Relaxed structures from a DFT study of an O vacancy holding one H in amorphous InGaZnO4 of low density (5.53 g/cm³)

They can include metastable forms and reference structures, such as a clean host or a free molecule. Learned potentials proposed many of the starting structures, and made any amorphous part.

A periodic cell (Ga24HIn24O95Zn24, charge +1), relaxed in r2SCAN:
168
Lattice="13.1425 0 0 0 13.1425 0 0 0 13.1425" pbc="T T T"
O 3.67 0.077 0.074
Zn 5.451 4.356 0.188
O 12.108 7.5 0.236
O 11.352 1.152 0.31
Zn 7.598 2.104 0.314
Zn 10.248 7.033 0.264
O 5.404 10.762 0.38
O 11.36 4.409 0.673
O 3.651 5.045 0.665
Ga 6.633 12.095 0.944
Ga 2.426 8.3 0.994
Ga 8.444 9.684 0.979
In 11.806 9.868 1.043
O 4.243 7.839 1.174
O 7.09 8.379 1.184
O 2.652 10.12 1.198
Zn 2.369 3.565 1.291
In 12.945 5.719 1.286
O 0.867 13.02 1.288
O 6.268 5.457 1.518
O 10.026 8.867 1.518
Ga 5.434 9.244 1.486
O 8.069 11.289 1.631
Ga 12.255 0.354 1.679
In 9.57 4.131 1.795
O 9.193 6.21 1.773
Zn 3.913 0.554 1.929
Ga 4.551 6.145 2.012
O 11.537 11.811 2.029
O 8.21 2.363 2.15
Ga 7.407 6.771 2.132
O 1.429 7.248 2.158
O 5.882 0.029 2.299
O 3.607 2.393 2.275
In 1.54 11.363 2.402
O 0.976 4.328 2.483
O 0.065 9.705 2.568
O 12.177 1.627 3.043
O 11.996 6.795 3.025
O 5.637 9.896 3.191
In 10.062 7.802 3.317
O 3.64 5.121 3.38
Ga 0.266 8.034 3.384
O 3.311 12.401 3.361
In 6.938 1.559 3.546
O 5.393 6.993 3.487
O 10.303 3.973 3.717
Ga 3.945 3.316 3.78
O 8 7.495 3.751
In 5.297 11.765 3.938
Ga 1.635 5.149 4.041
In 10.384 1.908 4.112
In 11.816 11.336 4.09
O 0.623 12.074 4.114
O 10.728 9.597 4.326
In 0.114 2.768 4.379
O 5.599 2.994 4.464
Zn 11.428 5.401 4.487
Zn 6.25 8.547 4.46
O 2.323 3.431 4.798
Ga 4.089 6.556 4.768
O 2.235 6.643 4.899
O 10.8 13.021 4.867
O 6.119 0.262 4.97
O 8.558 1.542 5.029
O 0.009 4.745 4.988
In 2.241 12.949 5.14
O 0.179 8.371 5.19
O 10.338 6.856 5.286
Zn 8.382 6.608 5.517
O 4.454 8.214 5.623
Zn 9.115 12.85 5.837
O 0.92 1.353 5.899
O 11.578 2.398 5.852
O 5.217 10.93 5.868
O 3.588 1.335 5.97
Zn 5.998 4.241 6.037
In 11.418 8.607 6
O 7.921 11.446 5.98
Ga 5.397 1.365 6.249
O 4.759 5.614 6.226
O 7.245 8.103 6.234
O 7.908 4.893 6.297
Zn 8.328 2.87 6.391
Zn 1.41 7.465 6.423
Ga 2.314 2.566 6.474
O 2.463 11.492 6.5
In 12.071 0.405 6.624
In 3.642 9.823 6.616
O 12.302 11.398 6.66
Zn 8.066 9.723 6.879
O 6.46 2.629 7.042
Ga 6.408 11.784 6.967
In 5.579 7.292 7.244
O 9.889 9.409 7.341
Zn 0.868 10.799 7.372
Zn 11.462 3.227 7.581
O 1.896 9.044 7.61
O 10.075 13.03 7.628
O 5.533 0.101 7.674
O 11.932 8.006 7.938
O 9.469 3.147 7.978
O 2.477 3.451 7.999
Zn 10.79 11.18 7.999
O 1.214 6.446 8.056
O 4.631 8.858 8.334
H 12.047 4.559 8.37
In 8.179 4.98 8.407
O 7.008 10.71 8.387
O 12.183 1.52 8.488
O 6.512 6.194 8.7
Ga 10.23 8.109 8.656
O 9.825 6.268 8.75
Zn 2.38 5.234 8.872
Ga 0.149 7.551 9.039
In 9.611 1.329 9.079
O 1.283 11.555 9.101
Ga 5.887 0.919 9.272
O 5.046 2.563 9.628
Ga 11.256 5.357 9.603
In 2.811 8.726 9.617
O 7.635 0.855 9.711
Zn 3.093 2.606 9.662
O 11.432 10.597 9.668
In 5.782 9.931 9.774
Ga 0.069 1.306 9.997
O 3.496 6.763 9.989
In 2.959 12.259 10.027
O 9.466 8.775 10.128
O 1.962 1.131 10.201
O 7.64 4.179 10.307
O 12.422 6.536 10.321
Zn 5.503 6.667 10.271
O 0.797 8.774 10.281
O 3.909 10.325 10.543
O 4.841 13.077 10.464
O 2.424 4.246 10.62
In 0.116 10.917 10.723
Ga 5.944 3.646 10.772
O 6.465 8.286 10.836
O 12.778 2.881 10.944
O 10.414 4.391 10.858
O 9.992 1.478 11.081
Ga 10.24 10.27 11.12
O 12.859 13.102 11.225
Ga 8.201 8.132 11.34
Zn 8.266 0.09 11.366
O 9.618 11.957 11.411
O 5.204 5.185 11.493
Ga 8.794 4.796 11.607
Ga 1.029 3.723 11.751
O 1.942 11.645 11.825
In 3.041 5.904 11.944
Zn 0.229 7.379 11.9
Zn 11.041 13.088 11.954
O 8.823 6.568 12.084
Zn 5.115 0.844 12.202
O 11.838 10.3 12.215
In 11.066 2.914 12.296
O 8.837 9.527 12.346
O 5.918 2.698 12.437
O 2.132 7.764 12.414
In 1.573 0.47 12.563
O 0.912 5.34 12.614
O 6.994 0.286 12.819
Zn 3.563 11.124 12.846
O 1.696 2.514 12.955
O 8.842 3.565 12.98

A periodic cell (Ga24HIn24O95Zn24, charge +1), relaxed in HSE06:
168
Lattice="13.1425 0 0 0 13.1425 0 0 0 13.1425" pbc="T T T"
O 3.661 0.088 0.104
Zn 5.441 4.383 0.156
O 12.088 7.41 0.226
O 11.36 1.158 0.316
Zn 7.578 2.111 0.315
Zn 10.229 7.025 0.254
O 5.396 10.769 0.4
O 3.65 5.069 0.64
O 11.356 4.355 0.689
Ga 2.408 8.303 1.01
Ga 8.432 9.674 0.969
Ga 6.628 12.1 0.96
In 11.745 9.98 1.08
O 4.227 7.861 1.193
O 7.078 8.385 1.193
O 2.634 10.122 1.239
Zn 2.367 3.579 1.27
In 12.925 5.695 1.266
O 0.842 12.995 1.291
O 6.261 5.475 1.495
O 10.027 8.891 1.529
Ga 5.428 9.252 1.502
O 8.072 11.283 1.605
Ga 12.252 0.386 1.698
In 9.56 4.121 1.787
O 9.18 6.196 1.756
Zn 3.916 0.569 1.958
Ga 4.553 6.159 1.994
O 8.174 2.388 2.146
Ga 7.405 6.77 2.122
O 11.507 11.862 2.084
O 1.415 7.267 2.18
O 5.884 0.029 2.315
O 3.598 2.409 2.266
In 1.524 11.362 2.424
O 0.984 4.358 2.457
O 0.036 9.721 2.539
O 11.968 6.802 3.008
O 12.191 1.639 3.075
O 5.652 9.925 3.193
In 10.063 7.819 3.311
O 3.642 5.139 3.357
Ga 0.222 8.051 3.355
O 3.306 12.408 3.381
O 5.403 6.995 3.47
In 6.943 1.574 3.553
O 10.289 3.964 3.705
O 8.016 7.491 3.733
Ga 3.95 3.34 3.755
In 5.292 11.781 3.949
Ga 1.636 5.16 4.016
In 10.409 1.925 4.149
In 11.811 11.36 4.131
O 0.629 12.046 4.139
O 10.754 9.604 4.335
In 0.13 2.767 4.406
O 5.605 3.017 4.42
Zn 6.256 8.55 4.44
Zn 11.425 5.398 4.451
Ga 4.096 6.565 4.75
O 2.333 3.435 4.782
O 2.252 6.619 4.913
O 10.815 13.039 4.901
O 6.125 0.277 4.963
O 8.574 1.557 5.024
O 0.011 4.743 4.952
O 0.161 8.351 5.168
In 2.242 12.941 5.155
O 10.34 6.861 5.27
Zn 8.391 6.609 5.503
O 4.467 8.226 5.595
O 0.941 1.357 5.887
O 11.6 2.406 5.872
O 5.214 10.95 5.871
Zn 9.12 12.873 5.86
O 3.601 1.326 5.972
Zn 6.011 4.241 5.994
In 11.417 8.581 5.994
O 7.931 11.464 6.001
O 4.79 5.629 6.194
O 7.259 8.11 6.217
Ga 5.404 1.348 6.262
O 7.919 4.899 6.306
Zn 8.326 2.877 6.396
Zn 1.404 7.464 6.407
Ga 2.338 2.567 6.454
O 2.488 11.489 6.502
In 3.656 9.816 6.598
In 12.076 0.419 6.65
O 12.321 11.438 6.689
Zn 8.085 9.729 6.873
O 6.455 2.636 7.011
Ga 6.413 11.772 6.976
In 5.603 7.286 7.207
O 9.907 9.409 7.339
Zn 0.894 10.819 7.387
Zn 11.465 3.208 7.621
O 1.913 9.048 7.581
O 5.564 0.099 7.683
O 10.081 13.052 7.657
O 11.931 8.012 7.937
O 9.462 3.136 7.993
O 2.495 3.448 7.978
Zn 10.816 11.186 8.014
O 1.215 6.462 8.059
O 4.636 8.813 8.293
H 12.047 4.575 8.382
In 8.173 4.994 8.405
O 6.995 10.688 8.384
O 12.238 1.519 8.485
O 6.513 6.204 8.679
Ga 10.233 8.111 8.652
O 9.819 6.271 8.751
Zn 2.36 5.222 8.86
Ga 0.139 7.547 9.041
In 9.563 1.333 9.091
O 1.278 11.558 9.128
Ga 5.879 0.89 9.299
O 5.055 2.542 9.626
Zn 3.095 2.602 9.646
Ga 11.243 5.362 9.614
In 2.802 8.713 9.566
O 7.625 0.815 9.739
In 5.766 9.882 9.735
O 11.432 10.626 9.703
Ga 0.087 1.289 10.008
O 3.479 6.775 10.006
In 2.954 12.244 10.048
O 9.479 8.778 10.125
O 1.971 1.121 10.202
Zn 5.489 6.659 10.25
O 7.637 4.179 10.292
O 12.412 6.539 10.316
O 0.806 8.772 10.262
O 3.896 10.315 10.434
O 4.819 13.074 10.48
O 2.414 4.24 10.607
In 0.124 10.906 10.738
Ga 5.944 3.636 10.761
O 6.474 8.279 10.815
O 10.416 4.382 10.862
O 12.779 2.855 10.959
O 10.005 1.46 11.07
Ga 10.254 10.258 11.144
O 12.878 13.088 11.241
Ga 8.206 8.12 11.317
Zn 8.268 0.042 11.387
O 5.192 5.171 11.459
O 9.629 11.928 11.51
Ga 8.792 4.779 11.6
Ga 1.037 3.698 11.744
O 1.959 11.641 11.843
In 3.009 5.908 11.934
Zn 0.21 7.38 11.908
Zn 11.056 13.095 11.955
O 8.815 6.553 12.055
Zn 5.106 0.843 12.215
O 11.86 10.257 12.236
In 11.064 2.904 12.294
O 5.912 2.704 12.43
O 2.103 7.75 12.444
O 8.855 9.48 12.351
In 1.569 0.458 12.581
O 0.919 5.305 12.611
O 6.983 0.282 12.829
O 1.704 2.492 12.946
Zn 3.546 11.163 12.932
O 8.841 3.556 12.97

A periodic cell (Ga24HIn24O95Zn24, net moment 1 μB), relaxed in r2SCAN:
168
Lattice="13.1425 0 0 0 13.1425 0 0 0 13.1425" pbc="T T T"
O 3.715 0.053 0.05
Zn 5.407 4.386 0.137
O 11.386 1.092 0.324
Zn 7.574 2.127 0.295
Zn 10.139 7.038 0.293
O 12.011 7.4 0.256
O 5.472 10.761 0.381
O 3.607 5.077 0.616
O 11.328 4.302 0.748
Ga 6.684 12.109 0.928
Ga 8.391 9.66 0.983
In 11.802 9.779 1.074
Zn 2.43 3.528 1.211
O 4.138 7.834 1.246
Ga 2.273 8.313 1.193
O 7.015 8.387 1.219
In 12.872 5.63 1.287
O 2.853 10.102 1.286
O 0.939 13.058 1.346
O 6.223 5.457 1.496
O 9.986 8.857 1.545
Ga 5.338 9.261 1.51
O 8.107 11.288 1.633
Ga 12.295 0.32 1.692
In 9.511 4.142 1.836
O 9.098 6.207 1.806
Zn 3.947 0.55 1.904
Ga 4.521 6.145 1.989
O 8.169 2.405 2.136
O 11.719 11.718 2.084
O 3.703 2.41 2.206
Ga 7.307 6.791 2.198
O 0.382 9.41 2.199
O 5.919 0.037 2.286
In 1.591 11.322 2.344
O 1.001 4.195 2.384
O 1.441 6.976 2.387
O 11.911 6.767 3.012
O 12.206 1.579 3.062
O 5.612 9.907 3.211
O 3.629 5.129 3.344
In 10.026 7.772 3.321
O 3.334 12.424 3.346
Ga 0.169 7.963 3.389
In 6.937 1.593 3.545
O 5.431 6.974 3.479
Ga 3.925 3.313 3.751
O 10.294 4.009 3.754
Ga 1.667 5.358 3.775
O 7.967 7.547 3.787
In 5.32 11.793 3.923
O 0.722 11.784 4.141
In 10.438 1.958 4.155
In 0.212 2.873 4.202
O 10.91 9.579 4.23
In 11.833 11.413 4.199
O 5.583 3.021 4.449
Zn 6.25 8.582 4.488
O 2.333 3.379 4.749
Zn 11.392 5.386 4.74
O 0.101 4.86 4.76
Ga 4.143 6.567 4.79
O 10.798 13.065 4.898
O 6.148 0.282 4.96
O 8.573 1.579 5.021
O 2.325 6.612 4.964
In 2.239 12.875 5.12
O 0.176 8.339 5.171
O 10.273 6.967 5.298
Zn 8.341 6.653 5.555
O 4.494 8.249 5.63
O 0.897 1.28 5.771
O 11.649 2.463 5.837
O 5.196 10.977 5.861
Zn 9.089 12.898 5.861
O 3.59 1.263 5.953
Zn 5.983 4.247 6.02
In 11.433 8.637 6.004
O 7.928 11.45 5.971
Ga 5.385 1.347 6.248
O 7.879 4.924 6.303
O 4.807 5.655 6.252
O 7.237 8.142 6.297
Ga 2.273 2.468 6.378
Zn 8.28 2.874 6.402
Zn 1.436 7.448 6.398
H 11.431 5.224 6.612
In 3.627 9.851 6.606
O 2.479 11.554 6.616
In 12.084 0.523 6.657
O 12.344 11.47 6.693
Zn 8.095 9.748 6.921
O 6.422 2.636 7.032
Ga 6.415 11.78 6.966
Zn 11.236 3.771 7.21
In 5.553 7.35 7.303
O 9.928 9.454 7.35
Zn 0.872 10.794 7.408
O 1.874 9.012 7.547
O 10.06 13.057 7.609
O 5.572 0.108 7.678
O 9.436 3.203 7.943
O 2.317 3.229 7.978
O 1.206 6.429 8.033
O 11.951 8.048 7.951
Zn 10.817 11.246 8.023
In 8.13 5.039 8.411
O 4.592 8.964 8.352
O 7.02 10.726 8.396
O 12.134 1.397 8.585
Ga 10.242 8.103 8.648
Zn 1.935 4.931 8.745
O 6.454 6.236 8.757
O 9.779 6.295 8.803
In 9.79 1.429 9.05
Ga 0.134 7.488 9.051
O 1.551 11.131 9.225
Ga 5.967 0.958 9.254
Ga 11.256 5.219 9.51
O 5.049 2.577 9.592
In 2.735 8.928 9.623
O 7.725 0.927 9.659
Zn 3.109 2.561 9.663
O 11.456 10.708 9.712
In 5.801 9.963 9.806
Ga 0.069 1.258 10.032
O 9.508 8.814 10.121
In 3.029 12.258 10.104
O 1.976 1.053 10.169
O 7.634 4.182 10.291
O 12.416 6.419 10.281
Zn 5.443 6.749 10.341
O 3.514 7.094 10.27
O 0.734 8.687 10.332
O 4.912 13.111 10.447
O 2.369 4.267 10.526
Ga 5.923 3.682 10.739
O 3.996 10.372 10.697
O 6.513 8.325 10.829
In 0.146 10.854 10.791
O 10.432 4.378 10.902
O 12.786 2.808 11
O 10.04 1.443 11.086
Ga 10.255 10.282 11.149
Zn 8.323 0.143 11.307
Ga 8.239 8.124 11.306
O 12.908 13.032 11.259
O 5.153 5.188 11.457
O 9.598 11.933 11.541
Ga 8.796 4.78 11.594
Ga 1.043 3.701 11.723
Zn 0.101 7.349 11.902
O 1.951 11.606 11.895
In 2.929 6.028 11.966
Zn 11.073 13.045 11.958
O 8.784 6.551 12.076
Zn 5.152 0.855 12.195
O 11.845 10.231 12.244
In 11.048 2.883 12.328
O 5.907 2.716 12.406
O 8.873 9.466 12.375
In 1.61 0.438 12.587
O 0.869 5.291 12.606
O 1.885 7.777 12.658
O 7.036 0.3 12.797
Zn 3.638 11.061 12.813
O 1.822 2.483 12.853
O 8.833 3.563 12.981

A periodic cell (Ga24HIn24O95Zn24, net moment 1 μB), relaxed in HSE06:
168
Lattice="13.1425 0 0 0 13.1425 0 0 0 13.1425" pbc="T T T"
O 3.692 0.083 0.097
Zn 5.457 4.386 0.158
Zn 10.241 7.012 0.249
O 12.097 7.372 0.228
O 11.377 1.165 0.343
Zn 7.61 2.111 0.327
O 5.425 10.772 0.396
O 3.666 5.075 0.632
O 11.377 4.329 0.736
Ga 6.662 12.107 0.948
Ga 2.405 8.298 1.007
Ga 8.439 9.674 0.974
In 11.753 9.976 1.1
Zn 2.399 3.569 1.244
O 4.234 7.864 1.171
O 7.081 8.387 1.185
O 2.662 10.116 1.246
In 12.929 5.683 1.299
O 0.869 13.001 1.314
O 6.265 5.483 1.502
O 10.034 8.882 1.525
Ga 5.432 9.253 1.497
O 8.079 11.274 1.634
Ga 12.271 0.382 1.712
In 9.589 4.119 1.828
O 9.198 6.193 1.764
Zn 3.932 0.56 1.954
Ga 4.553 6.168 1.989
Ga 7.427 6.771 2.1
O 11.532 11.857 2.093
O 3.643 2.408 2.237
O 8.218 2.36 2.166
O 1.427 7.259 2.185
O 5.902 0.025 2.308
O 1.024 4.342 2.41
In 1.534 11.347 2.428
O 0.068 9.699 2.525
O 12.184 1.623 3.089
O 11.981 6.781 3.053
O 5.644 9.925 3.191
O 3.642 5.137 3.344
In 10.081 7.802 3.306
Ga 0.224 8.032 3.37
O 3.309 12.41 3.384
O 5.367 7.012 3.472
In 6.943 1.575 3.553
Ga 3.968 3.34 3.732
O 8 7.495 3.715
O 10.285 3.965 3.76
In 5.296 11.781 3.945
Ga 1.656 5.138 3.976
O 0.636 12.04 4.137
In 10.387 1.914 4.156
In 11.811 11.384 4.158
O 10.765 9.627 4.319
In 0.118 2.737 4.424
O 5.63 3.048 4.381
Zn 6.25 8.544 4.429
Zn 11.386 5.367 4.707
Ga 4.066 6.582 4.743
O 2.366 3.409 4.764
O 0.058 4.712 4.893
O 2.226 6.62 4.885
O 10.787 13.039 4.905
O 6.103 0.285 4.957
O 8.547 1.548 5.038
O 0.154 8.372 5.179
In 2.231 12.938 5.162
O 10.283 6.958 5.263
Zn 8.358 6.614 5.49
O 4.439 8.238 5.596
O 0.938 1.36 5.908
O 11.582 2.37 5.88
O 5.179 10.971 5.876
Zn 9.093 12.857 5.863
O 3.591 1.299 5.987
Zn 5.981 4.258 5.971
In 11.407 8.626 6.003
O 7.902 11.436 5.964
O 4.752 5.638 6.185
O 7.227 8.114 6.208
Ga 5.386 1.321 6.284
O 7.877 4.91 6.294
Ga 2.345 2.567 6.445
Zn 8.246 2.851 6.413
Zn 1.393 7.461 6.396
O 2.464 11.497 6.521
H 11.307 5.202 6.629
In 3.632 9.824 6.605
In 12.027 0.451 6.711
O 12.308 11.447 6.696
Zn 8.085 9.715 6.863
O 6.382 2.653 7.008
Ga 6.409 11.752 6.976
Zn 11.199 3.733 7.221
In 5.572 7.289 7.201
O 9.895 9.413 7.366
Zn 0.871 10.819 7.405
O 1.9 9.043 7.579
O 10.027 13.022 7.639
O 5.594 0.088 7.7
O 11.928 8.041 7.946
O 9.396 3.158 7.968
O 2.533 3.438 7.971
O 1.225 6.449 8.038
Zn 10.799 11.194 8.031
O 4.621 8.821 8.294
In 8.159 5.008 8.401
O 6.995 10.67 8.378
O 12.109 1.347 8.616
O 6.474 6.188 8.662
Ga 10.229 8.086 8.667
Zn 2.35 5.203 8.849
O 9.777 6.279 8.82
Ga 0.122 7.495 9.033
In 9.774 1.394 9.073
O 1.319 11.485 9.162
Ga 5.955 0.886 9.311
Ga 11.268 5.232 9.539
Zn 3.112 2.582 9.642
In 2.778 8.718 9.568
O 7.715 0.868 9.694
O 5.078 2.517 9.656
In 5.766 9.872 9.735
O 11.431 10.694 9.733
Ga 0.081 1.239 10.038
O 3.475 6.782 10.009
O 9.51 8.795 10.144
In 2.983 12.236 10.065
O 1.981 1.092 10.177
Zn 5.487 6.653 10.249
O 7.642 4.211 10.31
O 12.422 6.45 10.281
O 0.781 8.73 10.262
O 3.905 10.297 10.455
O 4.872 13.051 10.477
O 2.425 4.229 10.594
Ga 5.963 3.633 10.771
O 6.492 8.267 10.796
In 0.137 10.88 10.764
O 10.444 4.406 10.935
O 12.796 2.813 10.988
O 10.03 1.463 11.097
Ga 10.258 10.282 11.166
Zn 8.333 0.111 11.344
Ga 8.224 8.126 11.316
O 12.917 13.057 11.313
O 5.19 5.166 11.458
Ga 8.805 4.792 11.617
O 9.635 11.937 11.602
Ga 1.05 3.685 11.735
In 3.01 5.905 11.928
Zn 0.2 7.303 11.892
O 1.988 11.627 11.86
Zn 11.081 13.093 11.993
O 8.799 6.567 12.087
Zn 5.142 0.838 12.21
In 11.079 2.911 12.319
O 11.869 10.228 12.252
O 5.934 2.706 12.444
O 2.091 7.74 12.446
O 8.84 9.498 12.353
In 1.591 0.443 12.596
O 0.924 5.288 12.608
O 7.025 0.287 12.818
O 1.76 2.479 12.918
Zn 3.575 11.153 12.933
O 8.838 3.581 13.007

A periodic cell (Ga24HIn24O95Zn24, charge -1), relaxed in r2SCAN:
168
Lattice="13.1425 0 0 0 13.1425 0 0 0 13.1425" pbc="T T T"
O 3.675 0.09 0.102
Zn 5.443 4.377 0.181
Zn 10.222 7.003 0.243
O 12.068 7.343 0.169
O 11.455 1.201 0.346
Zn 7.565 2.121 0.346
O 5.41 10.78 0.366
O 3.646 5.072 0.623
O 11.334 4.348 0.75
Ga 2.376 8.314 0.945
Ga 8.392 9.684 0.948
Ga 6.633 12.117 0.954
O 4.209 7.857 1.099
In 11.684 10.088 1.114
Zn 2.377 3.579 1.245
O 7.044 8.393 1.182
O 2.683 10.129 1.182
In 12.921 5.689 1.251
O 0.87 13.031 1.389
O 6.247 5.477 1.512
O 10.001 8.905 1.487
Ga 5.385 9.258 1.477
O 8.049 11.279 1.649
Ga 12.273 0.463 1.795
In 9.513 4.135 1.813
O 9.158 6.231 1.773
Zn 3.905 0.584 1.955
Ga 4.523 6.177 1.965
Ga 7.37 6.795 2.136
O 1.427 7.277 2.146
O 8.127 2.398 2.179
O 11.528 11.929 2.17
O 5.885 0.039 2.326
O 3.625 2.432 2.255
O 1.029 4.402 2.382
O 0.048 9.689 2.447
In 1.562 11.319 2.425
O 11.95 6.809 2.992
O 12.179 1.73 3.142
O 5.594 9.931 3.173
O 3.649 5.156 3.342
In 10.04 7.827 3.296
Ga 0.213 8.049 3.322
O 5.36 7.073 3.416
O 3.299 12.459 3.401
In 6.878 1.599 3.607
O 7.976 7.523 3.747
Ga 3.916 3.357 3.774
O 10.169 4.02 3.766
In 5.274 11.796 3.942
Ga 1.602 5.144 3.982
In 10.38 1.982 4.208
In 11.86 11.363 4.229
O 0.753 11.733 4.24
O 10.729 9.62 4.311
Zn 6.228 8.588 4.449
O 5.543 3.026 4.497
Zn 11.38 5.408 4.455
In 0.116 2.712 4.68
Ga 4.065 6.599 4.707
O 2.321 3.465 4.809
O 13.111 4.757 4.894
O 2.214 6.625 4.87
O 10.787 13.057 4.902
O 5.982 0.317 5.026
O 8.516 1.527 5.036
O 0.141 8.356 5.139
In 2.227 12.957 5.213
O 10.303 6.879 5.268
Zn 8.35 6.587 5.503
O 4.425 8.253 5.577
O 0.659 1.015 5.745
O 5.225 10.918 5.845
Zn 9.094 12.852 5.842
O 11.495 2.467 5.992
In 11.398 8.615 5.998
O 7.895 11.446 5.952
Zn 5.909 4.234 6.134
O 4.774 5.689 6.149
O 3.421 1.435 6.164
O 7.228 8.125 6.212
Ga 5.245 1.385 6.346
O 7.852 4.884 6.286
Zn 8.243 2.827 6.426
Zn 1.394 7.481 6.375
In 3.626 9.85 6.595
O 12.246 11.308 6.648
In 12 0.402 6.694
Ga 2.388 2.924 6.674
O 2.541 11.588 6.667
Zn 8.057 9.729 6.887
Ga 6.39 11.799 6.947
O 6.381 2.618 7.078
H 0.917 3.081 7.18
In 5.57 7.313 7.217
Zn 0.858 10.828 7.348
O 9.864 9.366 7.381
O 1.873 9.071 7.535
O 10.024 12.971 7.635
O 5.505 0.075 7.72
Zn 11.512 3.432 7.684
O 11.94 8.01 7.926
O 9.334 3.098 7.999
O 3.379 3.77 7.958
O 1.335 6.46 8.028
Zn 10.754 11.127 8.009
O 4.602 8.864 8.296
In 8.178 4.96 8.395
O 6.979 10.711 8.369
O 12.065 1.424 8.586
O 6.476 6.162 8.657
Ga 10.235 8.016 8.669
Zn 2.666 5.348 8.802
O 9.789 6.233 8.784
Ga 0.133 7.418 9.003
In 9.692 1.336 9.082
O 1.244 11.503 9.126
Ga 5.955 0.794 9.348
Ga 11.351 5.085 9.415
Zn 3.185 2.668 9.575
In 2.745 8.732 9.552
O 7.715 0.71 9.726
O 5.122 2.4 9.804
In 5.729 9.945 9.752
O 11.371 10.798 9.753
O 2.001 1.17 9.993
Ga 0.099 1.28 9.983
O 3.531 6.814 10
In 2.933 12.28 9.985
O 12.417 6.385 10.235
O 0.735 8.722 10.219
O 9.577 8.766 10.169
O 7.654 4.185 10.323
Zn 5.536 6.652 10.259
O 3.847 10.303 10.501
O 4.873 12.936 10.507
O 2.436 4.253 10.562
O 6.495 8.294 10.749
In 0.111 10.877 10.749
Ga 5.985 3.623 10.808
O 10.475 4.441 10.932
O 12.801 2.827 10.961
O 10.018 1.45 11.115
Ga 10.239 10.303 11.188
Ga 8.223 8.13 11.287
O 12.941 13.105 11.274
Zn 8.363 0.094 11.429
O 5.201 5.17 11.464
Ga 8.833 4.809 11.598
Ga 1.069 3.694 11.689
Zn 0.154 7.275 11.829
O 1.964 11.667 11.828
O 9.674 11.946 11.78
In 3.008 5.911 11.913
Zn 11.13 13.125 12.005
O 8.755 6.577 12.104
Zn 5.108 0.848 12.19
O 11.866 10.214 12.248
In 11.079 2.939 12.31
O 8.752 9.55 12.311
O 2.057 7.754 12.381
O 5.906 2.703 12.492
In 1.554 0.448 12.64
O 0.92 5.29 12.578
O 6.993 0.296 12.826
Zn 3.584 11.153 12.829
O 1.773 2.49 12.897
O 8.813 3.577 12.99
